Relaxed structures: In0.4375Ga0.5625As/In0.3125Al0.6875As on In0.25Al0.75As(001)

Each layer is strained to the substrate's lattice, and an alloy is one quasirandom cell.

A superlattice of the two layers (Al15As48Ga14In19), relaxed in r2SCAN:
96
Lattice="8.1614 0 0 0 8.1614 0 0 0 35.1728" pbc="T T T"
Ga 4.075 4.114 0.805
In 8.153 4.118 0.816
Ga 4.075 8.127 0.831
In 8.154 8.121 0.778
As 6.034 0.003 2.32
As 6.007 4.081 2.302
As 2.142 4.181 2.268
As 2.116 8.058 2.286
Ga 6.06 2.057 3.714
Ga 2.09 6.106 3.736
Ga 6.069 6.109 3.701
In 2.082 2.051 3.75
As 8.149 6.039 5.036
As 8.038 2.133 5.145
As 4.092 6.122 5.169
As 4.191 2.035 5.279
Ga 4.112 4.114 6.595
Ga 8.112 4.121 6.57
Ga 4.123 8.124 6.603
In 8.118 8.131 6.597
As 2.039 4.084 7.908
As 2.147 0.003 8.002
As 6.104 4.185 8.034
As 6.011 8.059 8.128
In 2.11 2.068 9.567
In 6.066 2.064 9.571
In 2.098 6.099 9.564
Ga 6.064 6.1 9.566
As 8.055 6.127 10.948
As 0.006 2.031 11.066
As 4.19 6.1 11.153
As 4.091 2.053 11.273
Ga 4.126 4.112 12.61
In 8.118 4.118 12.58
Ga 4.124 8.123 12.596
In 8.118 8.12 12.61
As 2.132 4.185 13.998
As 2.151 8.053 14.027
As 6.031 4.08 14.146
As 6.007 8.159 14.17
In 2.094 2.053 15.489
Ga 2.1 6.102 15.484
Ga 6.065 6.105 15.544
Ga 6.055 2.054 15.553
As 0.027 6.119 16.803
As 8.078 2.039 16.912
As 4.053 6.02 16.977
As 4.153 2.138 17.087
In 0.017 4.116 18.473
Al 4.069 4.112 18.52
In 0.019 8.124 18.462
In 4.064 8.126 18.518
As 2.127 4.081 20.043
As 6.037 4.197 19.957
As 6.14 8.056 20.047
As 2.025 0.004 20.134
Al 2.05 2.058 21.479
In 6.116 2.065 21.462
Al 2.05 6.106 21.47
Al 6.115 6.105 21.463
As 8.15 6.106 22.85
As 4.096 6.12 22.861
As 0.095 2.05 22.959
As 3.988 2.042 22.971
Al 4.087 4.111 24.285
Al 8.158 4.109 24.287
Al 4.086 8.131 24.287
Al 8.158 8.129 24.288
As 2.042 4.191 25.62
As 2.051 8.054 25.643
As 6.111 0 25.709
As 6.122 4.08 25.687
In 2.059 2.055 27.107
Al 6.11 2.055 27.111
Al 2.055 6.107 27.106
Al 6.111 6.106 27.103
As 0.013 6.118 28.443
As 4.071 6.021 28.503
As 8.067 2.04 28.557
As 4.182 2.139 28.617
In 0.013 4.116 30.11
Al 4.082 4.115 30.057
In 0.015 8.123 30.103
In 4.077 8.127 30.05
As 2.173 4.082 31.618
As 6.001 4.194 31.551
As 6.101 8.056 31.644
As 2.074 0.004 31.711
Al 2.101 6.105 33.048
Al 2.106 2.061 33.056
In 6.064 2.066 33.061
Al 6.067 6.102 33.056
As 8.157 6.097 34.313
As 0.105 2.059 34.43
As 4.091 6.125 34.532
As 3.983 2.037 34.644
